Relaxed structures: V3W on amorphous ZrO2

The learned potential PET-MAD made the oxide and the electrode by melting and quenching. DFT then relaxed the atoms toward forces of 0.1 eV/Å.

A periodic stack of oxide and electrode (O84V64W21Zr42), relaxed in r2SCAN:
211
Lattice="10.5 0 0 0 10.5 0 0 0 25.2692" pbc="T T T"
Zr 2.303 2.78 0.244
Zr 2.441 8.216 0.24
Zr 7.903 3.091 0.49
Zr 10.152 0.073 0.621
Zr 10.098 5.663 0.624
O 3.662 4.244 0.862
O 3.938 6.762 0.974
O 6.016 9.648 0.963
O 1.239 6.78 1.139
O 3.612 1.446 1.268
O 6.205 1.742 1.319
O 1.107 4.222 1.255
O 6.511 7.01 1.306
O 6.359 4.353 1.443
O 1.027 1.637 1.505
O 8.897 1.537 1.597
O 8.633 9.341 1.561
O 3.33 9.211 1.763
O 8.974 4.296 2.044
Zr 2.625 5.474 2.197
O 0.67 9.749 2.292
Zr 7.211 0.151 2.382
Zr 5.006 8.109 2.364
O 9.196 6.794 2.481
Zr 2.498 0.463 2.644
Zr 7.439 5.738 2.676
Zr 0.049 2.943 2.812
Zr 5.486 2.982 2.96
O 3.933 4.383 3.502
O 3.624 6.985 3.544
Zr 9.906 8.555 3.475
O 5.795 9.6 3.599
O 1.196 4.525 3.653
O 6.865 1.705 3.817
O 6.236 7.027 3.814
O 1.587 1.913 3.947
O 4.178 1.79 4.032
O 6.477 4.457 4.003
O 0.921 7.247 4.083
O 8.346 9.904 4.147
O 3.097 9.893 4.282
O 9.585 2.106 4.474
Zr 2.865 3.362 5.032
Zr 4.814 5.845 5.06
O 0.558 9.682 5.059
Zr 2.415 8.189 5.163
Zr 7.016 8.364 5.241
O 8.932 7.603 5.286
Zr 8.033 1.163 5.397
Zr 0.485 5.687 5.421
Zr 4.507 0.188 5.481
O 2.72 5.566 5.588
O 4.581 8.115 5.748
Zr 0.666 1.467 5.895
O 0.935 3.567 5.938
O 4.66 3.775 6.094
O 6.509 10.274 6.078
O 6.553 6.05 6.222
O 2.877 1.498 6.311
O 9.578 5.372 6.844
O 9.445 0.524 6.862
O 7.364 2.338 6.948
V 0.141 9.417 6.887
Zr 6.324 4.106 7.341
V 9.341 7.576 7.381
V 2.476 5.609 7.515
V 4.101 8.408 7.674
V 2.549 10.41 7.664
V 0.526 4.001 7.772
V 6.501 6.974 7.84
V 1.64 7.78 7.934
V 3.57 2.715 7.954
W 6.601 9.398 8.056
W 9.239 2.303 8.292
V 8.874 5.229 8.656
V 8.936 10.125 8.832
W 6.813 1.455 8.856
V 4.343 5.88 8.895
W 1.222 1.487 9.161
W 4.512 0.453 9.36
V 0.342 8.833 9.491
V 2.42 4.069 9.609
V 0.265 6.111 9.585
V 8.114 7.661 9.702
W 5.115 3.426 9.969
V 6.576 5.674 9.971
V 5.18 7.987 10.039
V 2.776 9.436 10.111
V 7.807 3.444 10.216
W 2.55 6.936 10.315
V 10.361 3.421 10.355
V 6.735 9.715 10.678
W 8.884 1.054 11.14
W 3.076 2.134 11.107
W 0.91 0.242 11.409
V 6.422 1.563 11.457
V 4.278 5.414 11.489
W 8.903 5.7 11.497
V 9.019 8.915 11.532
V 1.286 4.802 11.631
V 4.327 0.064 12.041
V 0.504 7.55 11.988
V 6.365 4.348 12.236
V 6.724 7.136 12.232
V 4.652 8.069 12.623
V 8.578 3.494 12.705
W 2.352 9.114 13.047
W 0.326 2.421 13.068
V 2.533 6.395 13.066
V 7.033 9.83 13.202
V 2.878 3.829 13.283
W 5.266 2.151 13.495
V 10.15 10.045 13.456
V 8.861 7.619 13.622
V 2.33 1.183 13.83
W 0.128 5.231 13.863
W 8.187 1.43 14.04
V 4.96 5.45 14.113
V 7.622 5.433 14.17
V 4.353 10.237 14.553
W 0.759 7.536 14.831
W 6.437 8.145 15.021
W 3.678 7.737 15.126
V 1.393 3.29 15.328
V 3.968 2.866 15.446
V 6.665 3.403 15.428
V 9.336 3.499 15.38
V 0.021 1.185 15.453
V 2.737 5.42 15.473
V 6.24 0.671 15.65
W 8.825 9.599 15.642
W 1.699 9.715 15.679
V 8.825 6.411 15.814
V 6.027 6.116 16.259
V 2.434 1.373 16.804
V 0.444 5.374 16.75
V 8.235 1.545 16.914
V 8.132 4.35 17.236
V 2.214 7.336 17.188
V 4.928 4.542 17.293
V 10.253 7.961 17.257
V 5.099 2.117 17.422
V 0.208 2.706 17.543
V 2.399 4.051 17.609
Zr 4.152 9.441 17.556
V 7.7 7.609 17.685
V 6.816 9.887 17.738
V 0.485 10.43 17.782
O 3.654 0.985 18.272
O 0.608 6.725 18.477
V 8.933 9.791 18.471
O 3.318 7.842 18.669
O 7.733 0.893 18.754
O 4.995 5.193 19.107
O 8.688 4.325 19.302
O 2.278 4.87 19.284
O 5.534 9.873 19.334
O 7.512 6.907 19.446
O 0.213 2.783 19.543
O 1.31 10.287 19.56
Zr 2.044 1.667 19.715
Zr 0.197 4.992 19.724
Zr 6.843 5.012 19.846
Zr 8.653 2.272 19.927
Zr 3.64 6.387 20.074
Zr 0.473 8.433 20.189
O 9.035 9.217 20.344
Zr 6.867 8.601 20.406
O 3.844 2.39 20.523
O 6.792 2.945 20.663
Zr 5.197 0.838 20.876
O 2.044 7.307 21.031
O 5.078 7.665 21.11
O 10.098 6.537 21.272
O 7.036 10.483 21.386
O 0.897 4.294 21.55
O 9.386 1.504 21.763
O 3.404 5.176 21.775
O 6.905 5.462 21.815
O 3.793 10.188 21.795
O 1.737 1.801 21.921
O 0.476 9.559 22.115
O 8.84 3.989 22.343
Zr 8.938 10.079 22.329
Zr 3.454 3.185 22.425
Zr 1.606 5.977 22.548
O 7.94 8.103 22.516
O 5.277 1.923 22.622
Zr 6.766 3.483 22.781
Zr 8.634 6.162 22.875
Zr 0.015 3.011 22.968
Zr 4.564 8.43 22.976
Zr 1.94 0.124 23.181
O 4.932 4.196 23.64
O 2.898 7.29 23.682
O 5.995 9.774 23.731
O 1.936 3.885 23.762
O 0.075 5.857 23.862
O 3.351 1.715 24.049
O 5.757 7.215 24.119
O 0.605 1.371 24.243
O 7.134 2.017 24.237
O 7.306 4.761 24.405
O 3.544 9.705 24.355
O 8.767 9.996 24.356
Zr 5.196 0.828 24.77
O 1.012 9.433 24.818
O 9.669 3.582 24.878
O 8.663 6.939 24.894
Zr 7.335 8.491 24.954
Zr 5.347 5.453 25.173

A periodic stack of oxide and electrode (O84V64W21Zr42), relaxed in r2SCAN:
211
Lattice="10.5 0 0 0 10.5 0 0 0 25.9116" pbc="T T T"
Zr 8.07 1.486 0.219
Zr 6.563 8.129 0.219
Zr 3.948 10.225 0.274
Zr 3.595 3.14 0.521
O 0.297 5.154 0.483
O 7.448 9.963 0.651
O 7.065 3.435 0.994
O 5.954 6.27 1.088
Zr 9.766 6.632 1.099
O 2.103 9.99 1.244
O 1.768 2.586 1.268
O 9.607 2.681 1.364
O 4.969 8.695 1.359
O 10.047 0.147 1.517
O 2.581 7.267 1.579
O 4.551 1.272 1.66
O 3.92 4.562 1.963
O 8.028 7.856 2.017
Zr 4.34 6.872 2.311
O 7.629 1.293 2.369
Zr 8.413 9.795 2.476
O 8.655 5.356 2.65
Zr 0.599 1.789 2.724
Zr 8.052 3.37 2.825
O 0.016 7.571 2.767
Zr 1.768 8.631 2.81
Zr 5.59 1.027 3.395
O 3.675 8.451 3.623
O 6.667 9.853 3.739
O 0.935 0.136 3.901
O 6.264 2.888 3.871
Zr 3.367 4.359 3.889
O 9.691 2.73 3.968
O 2.028 2.754 3.981
O 2.268 5.915 4.012
Zr 8.871 6.917 4.024
O 4.959 5.864 4.163
O 9.108 9.086 4.437
O 4.027 0.644 4.693
O 1.477 8.434 5.038
O 10.051 5.825 5.148
O 7.319 7.287 5.247
O 4.129 3.366 5.523
Zr 3.56 9.226 5.525
Zr 7.362 9.474 5.694
O 7.904 3.922 5.819
Zr 1.427 6.421 5.828
Zr 0.321 10.016 5.84
O 6.509 0.955 5.944
Zr 2.62 1.977 5.866
Zr 9.992 3.541 5.945
Zr 5.506 6.611 6.01
Zr 6.092 2.975 6.095
O 1.463 4.295 6.236
O 3.467 7.104 6.243
O 5.46 8.748 6.191
O 0.491 1.655 6.342
O 2.33 10.488 6.538
O 9.005 10.111 6.753
O 5.75 4.888 7.246
O 9.6 4.82 7.549
V 7.669 4.572 7.73
V 6.089 0.775 7.893
V 1.286 4.455 8.2
V 3.213 7.426 8.159
V 5.522 9.253 8.167
V 0.846 1.756 8.414
V 3.047 10.399 8.434
V 9.425 6.306 8.691
V 1.17 7.182 8.691
W 8.468 10.01 8.676
V 3.069 2.612 8.895
V 5.494 6.258 8.905
V 9.678 3.498 9.063
V 5.286 3.723 9.116
W 7.465 2.197 9.454
V 7.4 7.927 9.454
V 1.41 9.638 9.507
W 3.008 5.235 9.785
V 4.82 1.204 10.053
V 10.052 8.379 10.129
W 7.374 5.065 10.198
W 4.561 8.096 10.266
W 9.8 1.012 10.361
V 0.32 5.627 10.602
V 6.575 10.336 10.768
V 1.143 3.31 10.854
V 2.188 1.278 11.049
W 2.159 7.53 11.22
V 4.939 5.408 11.338
V 3.735 3.195 11.351
V 3.434 9.916 11.544
V 6.253 2.91 11.619
W 8.919 3.504 11.562
V 8.777 6.571 11.566
V 8.573 9.175 11.793
V 6.49 7.662 11.853
W 0.611 9.849 12.06
V 8.301 1.119 12.484
V 2.475 5.346 12.619
V 4.736 1.203 12.9
V 7.038 5.277 12.888
V 0.026 7.354 12.9
V 0.083 4.656 13.013
V 0.047 1.927 13.123
V 4.827 9.148 13.419
V 2.229 3.015 13.529
W 4.67 6.547 13.593
W 4.968 3.776 13.696
W 2.285 0.412 13.753
V 7.327 9.868 13.757
W 2.19 8.3 13.881
W 7.913 3.286 14.087
V 7.902 7.7 14.12
V 10.025 9.823 14.373
W 9.053 5.588 14.725
V 1.492 5.883 14.918
V 6.312 0.983 15.032
V 0.386 3.553 15.449
W 8.992 1.392 15.561
V 3.611 2.023 15.624
V 6.247 5.592 15.646
V 10.247 7.714 15.616
V 3.505 4.517 15.653
V 3.807 7.245 15.715
W 5.961 8.532 15.769
V 3.809 10.149 15.814
V 1.139 1.193 15.889
V 5.969 3.124 16.072
V 1.59 9.067 16.241
W 8.219 9.473 16.535
V 8.339 3.841 16.743
V 8.035 6.777 16.896
W 10.279 5.285 17.149
V 5.594 0.446 17.433
W 1.918 6.671 17.466
V 10.416 10.211 17.546
V 7.548 1.739 17.635
V 4.446 5.569 17.748
V 2.042 3.794 17.754
V 3.676 8.674 17.789
W 4.225 2.605 17.973
V 2.414 0.636 18.082
V 6.056 7.481 18.059
V 10.013 7.682 18.197
V 6.81 4.94 18.291
O 2.825 5.502 18.943
Zr 10.075 2.493 19.039
O 5.081 4.177 19.077
O 5.756 0.147 19.344
O 0.635 0.576 19.252
O 3.257 9.573 19.429
Zr 7.664 9.95 19.534
O 8.096 1.608 19.575
O 1.456 3.415 19.594
O 6.691 8.164 19.727
Zr 0.38 5.319 20.023
O 9.714 7.077 19.975
O 4.277 2.082 20.106
Zr 6.463 2.83 20.211
Zr 3.101 7.401 20.207
O 7.265 4.731 20.299
Zr 3.414 4.066 20.52
Zr 7.792 6.649 20.515
O 9.681 3.836 20.738
Zr 4.388 0.111 20.91
O 4.366 5.973 20.983
Zr 0.437 10.126 21.115
O 8.943 9.63 21.166
O 1.896 5.602 21.315
O 1.517 8.315 21.254
O 2.288 0.286 21.848
O 6.456 10.245 21.82
O 5.17 3.766 21.912
O 4.101 8.713 22.009
O 6.502 7.076 22.051
O 10.1 1.192 22.154
O 7.485 2.339 22.198
O 2.597 3.296 22.391
O 8.992 6.073 22.43
O 4.492 1.226 22.674
Zr 8.841 3.985 22.73
Zr 5.277 5.7 22.811
Zr 8.399 0.444 22.906
Zr 5.953 8.751 23.078
Zr 2.253 8.288 23.163
Zr 2.531 1.552 23.384
Zr 1.943 5.057 23.388
O 0.255 9.234 23.395
O 3.448 6.472 23.509
Zr 5.704 2.552 23.569
O 0.16 4.125 23.584
O 6.976 4.563 23.555
O 0.921 6.801 23.721
O 7.948 8.909 23.707
Zr 9.489 7.534 23.847
O 6.889 1.261 24.484
O 5.936 6.93 24.499
O 2.531 9.719 24.622
O 9.291 0.491 24.827
O 1.104 1.504 24.817
O 8.77 3.22 24.842
O 5.308 9.415 24.871
O 2.35 3.929 25.048
O 5.059 3.996 24.999
O 3.917 1.569 25.069
O 8.348 6.485 25.445
Zr 0.534 10.111 25.503
Zr 0.263 3.34 25.599
Zr 6.824 4.983 25.624
O 10.261 8.196 25.781

A periodic stack of oxide and electrode (O84V64W21Zr42), relaxed in r2SCAN:
211
Lattice="10.5 0 0 0 10.5 0 0 0 25.6143" pbc="T T T"
O 3.958 3.152 0.021
O 9.014 4.194 0.012
O 0.495 0.927 0.143
Zr 7.905 2.411 0.081
Zr 1.695 5.537 0.064
Zr 6.563 6.302 0.085
Zr 3.724 8.496 0.072
Zr 2.103 2.189 0.491
O 4.74 6.765 0.647
O 6.039 1.705 0.709
O 8.427 0.552 0.812
O 6.591 4.327 0.986
O 6.747 8.8 1.123
O 2.384 7.117 1.245
O 1.785 3.984 1.386
O 8.148 6.571 1.351
O 0.175 5.944 1.612
O 3.748 1.226 1.724
O 9.458 8.954 1.656
Zr 5.05 3.364 1.792
Zr 5.675 10.457 1.806
Zr 10.103 0.528 2.077
O 8.643 2.672 2.074
Zr 9.019 4.796 2.058
O 4.099 9.101 2.175
O 1.29 1.769 2.489
Zr 0.567 7.743 2.482
O 1.208 9.734 2.551
O 3.866 4.801 2.705
Zr 3.975 6.857 2.744
O 6.06 6.7 2.92
Zr 7.692 8.038 2.865
O 6.028 2.432 3.346
Zr 2.766 0.356 3.362
Zr 1.74 3.718 3.442
O 6.956 9.964 3.36
O 10.237 3.92 3.565
O 7.7 4.648 3.847
O 2.076 7.354 3.774
O 9.511 7.424 3.83
O 9.527 0.95 3.972
O 3.167 2.362 4.09
Zr 8.278 2.634 4.151
O 4.481 0.102 4.614
Zr 6.176 5.774 4.843
O 4.35 6.73 4.794
O 7.085 7.864 4.893
O 2.083 4.817 5.105
O 1.708 0.055 5.203
Zr 4.954 2.217 5.187
O 7.013 1.463 5.527
Zr 6.696 9.865 5.509
O 5.154 4.187 5.698
Zr 2.46 6.799 5.705
O 8.804 9.666 5.937
Zr 10.374 0.651 5.999
Zr 8.934 7.476 6.035
O 9.284 2.562 6.063
O 0.569 7.569 6.424
O 7.374 5.99 6.499
Zr 3.211 10.142 6.631
O 3.597 1.912 6.773
V 1.881 4.341 6.918
O 3.289 8.137 6.996
O 5.289 10.162 7.016
V 7.851 1.933 7.354
V 4.145 3.844 7.519
V 10.303 3.246 7.688
V 0.374 6.044 7.709
V 8.407 5 7.799
V 2.061 2.092 8.037
V 8.655 9.578 7.989
V 0.539 8.688 8.15
V 4.849 1.249 8.316
V 6.641 6.768 8.264
V 6.215 9.308 8.473
V 6.24 3.316 8.688
V 3.369 7.296 8.758
V 10.11 0.81 8.986
V 8.9 7.309 9.081
V 2.176 0.182 9.239
V 2.093 4.65 9.493
V 7.306 0.654 9.621
W 8.529 2.888 9.655
W 4.686 5.015 9.824
V 9.875 4.983 9.803
W 0.94 7.015 10.034
W 3.621 2.413 10.149
V 5.192 7.621 10.335
V 0.559 2.643 10.438
V 7.26 5.417 10.379
V 2.64 8.794 10.615
W 4.73 10.295 10.597
V 7.513 8.685 10.675
W 10.117 9.351 10.676
V 6.321 2.629 11.063
V 3.284 6.45 11.522
W 1.534 0.663 11.633
V 9.116 6.754 11.73
W 8.904 0.969 11.775
W 0.864 5.045 11.895
V 8.903 3.899 12.027
V 2.53 3.287 12.29
V 4.832 4.342 12.291
V 0.815 7.803 12.487
W 4.346 1.416 12.641
V 6.652 7.53 12.623
V 6.525 10.394 12.675
W 4.492 8.524 12.905
V 7.109 5.025 13.011
V 10.405 2.505 13.229
V 8.703 8.85 13.261
V 2.365 9.371 13.431
W 7.044 2.576 13.537
V 0.025 10.279 13.714
V 10.016 5.744 13.91
W 2.429 5.995 13.86
V 2.013 1.412 14.137
W 5.078 6.364 14.35
V 8.292 0.704 14.495
W 4.107 3.277 14.478
W 4.139 0.018 14.927
V 1.359 3.706 14.937
V 0.479 7.94 14.869
W 7.826 6.786 14.97
V 9.006 4.061 15.119
W 6.37 9.014 15.234
V 6.348 4.427 15.473
V 3.26 7.898 15.688
V 5.888 1.452 15.772
W 10.394 1.592 15.888
V 9.418 9.285 15.984
V 1.669 10.037 15.962
V 3.656 5.104 16.259
W 1.165 5.802 16.33
V 2.841 2.087 16.476
V 7.928 2.648 16.546
V 9.497 6.619 16.849
V 7.736 0.086 16.924
V 5.562 6.844 16.99
W 4.96 3.358 17.324
V 7.491 5.084 17.408
V 4.021 0.22 17.465
V 10.175 3.625 17.48
V 1.135 8.181 17.471
V 7.788 7.809 17.559
V 1.199 0.741 17.899
V 2.027 3.903 18.031
V 3.074 6.821 18.001
O 8.215 3.361 18.482
O 7.589 0.129 18.813
Zr 6.5 1.886 18.941
O 4.878 7.136 18.879
O 5.019 0.34 19.441
O 0.294 3.685 19.415
O 2.743 5.289 19.388
Zr 0.733 5.923 19.409
O 1.512 7.85 19.385
O 4.76 3.034 19.484
Zr 4.803 5.135 19.51
O 7.626 8.173 19.504
O 0.333 10.457 19.528
Zr 5.573 8.884 19.702
O 9.236 5.762 20.03
Zr 8.926 9.901 20.116
O 2.646 0.648 20.338
Zr 8.894 3.816 20.398
Zr 0.874 1.886 20.626
O 6.744 5.149 20.708
Zr 1.806 9.393 20.71
O 9.15 1.631 20.803
O 3.736 8.586 20.822
Zr 4.238 1.709 21.068
O 2.556 2.972 21.071
Zr 7.888 6.858 21.145
O 6.393 2.275 21.213
O 9.668 8.263 21.257
O 6.082 7.838 21.609
O 7.484 10.107 21.591
O 4.251 5.322 21.705
O 1.533 6.083 21.807
O 0.268 3.633 21.998
O 0.782 0.374 22.117
O 8.152 3.695 22.325
Zr 3.484 7.133 22.326
Zr 7.833 1.486 22.544
Zr 5.993 4.157 22.518
Zr 2.328 4.253 22.634
O 1.805 8.539 22.604
O 4.953 0.436 22.657
O 8.986 6.087 22.679
O 4.23 3.019 22.881
Zr 0.08 7.373 22.935
Zr 6.09 9.248 23.161
Zr 9.715 4.217 23.682
O 4.426 8.142 23.756
O 6.555 2.574 23.944
O 6.354 5.397 23.936
O 9.17 2.143 24.03
O 2.895 5.891 24.024
O 7.419 0.059 24.1
O 9.96 8.976 24.136
Zr 1.096 10.385 24.066
O 2.722 1.126 24.395
O 1.353 3.687 24.424
O 7.204 7.929 24.363
Zr 4.772 1.578 24.507
O 0.181 6.034 24.463
O 1.954 9.003 25.172
O 4.962 10.119 25.334
Zr 8.378 9.251 25.422

A periodic stack of oxide and electrode (O84V64W21Zr42), relaxed in r2SCAN:
211
Lattice="10.5 0 0 0 10.5 0 0 0 25.6419" pbc="T T T"
Zr 7.248 5.479 0.381
Zr 9.002 8.93 0.41
Zr 10.152 3.861 0.504
Zr 3.924 7.127 0.468
O 2.901 0.286 0.625
O 8.916 2.077 0.729
O 5.122 8.812 0.739
O 1.454 2.552 0.756
Zr 6.848 2.1 1.027
O 2.239 8.088 1.099
O 1.073 5.035 1.175
O 7.568 7.519 1.202
O 0.28 10.302 1.222
O 5.411 6.025 1.294
O 10.113 7.655 1.506
O 5.645 0.64 1.777
O 3.579 3.737 1.819
O 6.549 3.979 1.813
O 8.782 5.091 1.805
O 8.138 9.987 1.899
Zr 1.278 6.59 2.345
Zr 2.17 9.806 2.292
Zr 6.206 9.286 2.478
Zr 9.624 1.044 2.577
O 10.186 3.056 2.743
O 3.47 6.623 2.727
Zr 1.914 2.94 2.823
Zr 4.764 4.886 2.911
Zr 8.6 7.064 2.992
O 7.712 1.9 3.083
O 1.229 0.925 3.33
Zr 8.056 3.893 3.441
O 4.064 9.502 3.426
O 6.514 7.711 3.716
O 1.887 4.666 3.796
O 10.431 6.479 3.758
O 1.654 8.428 3.79
O 3.49 2.096 3.952
O 6.02 3.94 4.212
O 8.12 5.666 4.412
O 8.919 8.512 4.372
O 6.457 10.289 4.527
O 9.502 0.78 4.576
Zr 3.59 7.61 4.618
Zr 4.459 0.684 4.9
O 4.179 5.536 4.994
Zr 0.107 7.755 5.412
O 8.292 3.31 5.481
Zr 7.763 1.298 5.55
Zr 0.805 0.956 5.66
Zr 7.164 8.463 5.656
O 2.733 0.069 5.808
Zr 2.078 4.792 5.828
O 2.162 6.998 5.884
O 5.037 8.23 5.939
O 0.852 2.978 5.99
O 5.71 1.952 6.065
Zr 5.377 4.08 6.165
O 0.153 5.724 6.162
O 0.142 9.607 6.416
Zr 8.735 5.122 6.491
O 3.46 3.502 6.574
O 8.692 7.357 6.647
O 7.997 10.073 6.711
O 6.689 5.475 6.825
V 4.908 8.83 7.714
W 3.139 0.029 7.787
V 9.471 0.276 7.791
V 0.096 2.838 7.819
V 0.959 6.525 7.83
V 5.284 1.346 8.001
V 0.89 9.141 8.114
V 3.063 3.102 8.384
V 7.11 10.275 8.507
V 7.765 2.685 8.62
V 8.664 7.53 8.614
W 6.892 5.336 8.87
V 1.121 1.002 9.043
V 3.002 7.955 9.12
V 1.656 5.117 9.196
V 4.204 5.803 9.181
W 9.407 4.703 9.47
V 5.284 3.495 9.671
W 6.245 7.752 9.656
V 4.812 10.134 9.915
V 9.116 1.566 9.987
V 0.293 7.169 10.017
V 9.776 9.511 10.011
V 0.879 3.053 10.308
V 3.397 1.656 10.403
V 2.027 9.503 10.473
W 6.411 1.39 10.811
V 3.143 4.279 10.94
V 7.526 9.34 11.019
V 8.287 6.589 11.12
W 7.519 3.724 11.243
V 5.321 5.634 11.263
V 4.54 8.573 11.445
W 2.586 6.882 11.49
V 0.698 0.606 11.683
W 0.681 5.247 12.116
V 10.449 8.062 12.245
W 8.631 0.652 12.487
W 4.908 2.914 12.521
V 9.816 2.962 12.459
V 3.629 0.498 12.623
W 2.006 2.722 12.555
V 6.609 7.527 12.85
V 1.991 9.213 12.993
V 6.05 10.28 13.092
V 8.802 5.441 13.233
V 6.381 5.058 13.329
V 3.475 4.94 13.438
V 4.341 7.814 13.425
V 8.29 8.488 13.705
V 7.195 2.498 13.787
V 10.037 9.928 14.151
W 2.105 6.906 14.326
V 1.287 0.976 14.442
V 0.826 4.152 14.569
W 3.155 2.636 14.895
V 5.248 1.253 15.002
V 10.117 6.554 14.965
W 9.636 2.22 15.07
V 4.921 6.331 15.108
V 3.562 9.868 15.052
W 7.8 0.394 15.328
V 5.468 3.94 15.335
V 6.193 8.938 15.325
V 8.393 4.317 15.396
V 7.402 6.474 15.457
W 1.13 8.912 15.678
W 2.662 4.971 16.194
V 3.875 7.774 16.428
W 8.896 8.565 16.394
V 2.566 0.821 16.765
V 6.723 2.244 16.823
V 1.216 2.692 16.967
V 10.467 0.233 17.054
V 10.491 4.592 17.141
V 1.239 6.96 17.309
W 5.241 10.348 17.283
V 4.181 2.771 17.435
V 9.161 6.415 17.506
W 4.804 5.525 17.601
V 6.487 7.74 17.613
V 8.847 2.222 17.676
W 7.198 4.657 17.726
V 2.745 9.186 17.745
V 7.844 10.402 17.954
O 1.299 0.331 18.538
O 0.605 3.63 18.8
O 1.871 7.694 19.004
O 8.235 6 19.14
O 4.227 9.675 19.054
O 3.721 2.789 19.336
Zr 2.519 4.377 19.305
O 4.193 5.738 19.547
O 6.008 7.689 19.533
Zr 3.096 0.87 19.729
O 8.872 2.434 19.744
O 7.879 0.19 19.846
Zr 9.434 4.466 19.915
Zr 3.838 7.75 19.907
Zr 10.07 0.752 20.125
Zr 6.718 2.337 20.133
Zr 6.421 5.719 20.285
Zr 6.189 9.662 20.289
O 5.224 0.947 20.628
O 0.117 5.952 20.78
Zr 0.795 7.795 20.758
O 10.014 9.301 20.761
O 1.385 1.668 20.911
O 2.421 9.539 20.917
O 5.793 3.899 21.008
O 2.584 4.284 21.445
O 4.824 8.633 21.562
O 2.58 7.197 21.74
O 7.958 5.412 21.849
O 10.009 3.745 21.9
O 7.338 8.786 21.861
O 5.308 6.158 22.136
O 9.245 0.766 22.219
O 7.278 2.508 22.407
Zr 1.304 3.035 22.446
Zr 9.12 9.285 22.741
O 10.337 7.623 22.772
Zr 3.15 9.091 22.769
Zr 9.879 5.601 22.922
Zr 6.343 4.287 23.007
Zr 3.275 5.623 23.035
Zr 6.062 7.905 23.258
O 1.278 4.972 23.49
O 4.415 3.993 23.571
O 4.898 9.781 23.739
O 1.738 9.973 23.811
Zr 8.407 1.766 23.898
O 2.395 2.134 23.989
O 3.917 7.501 23.997
O 10.353 2.522 24.291
O 6.445 6.135 24.318
O 7.925 8.426 24.287
O 9.618 10.351 24.562
O 9.252 5.275 24.842
O 7.264 3.562 24.875
O 6.947 0.784 25
Zr 1.026 0.817 25.087
O 3.227 5.437 25.206
Zr 3.305 3.391 25.377
Zr 4.831 0.228 25.493
O 4.902 2.28 25.622
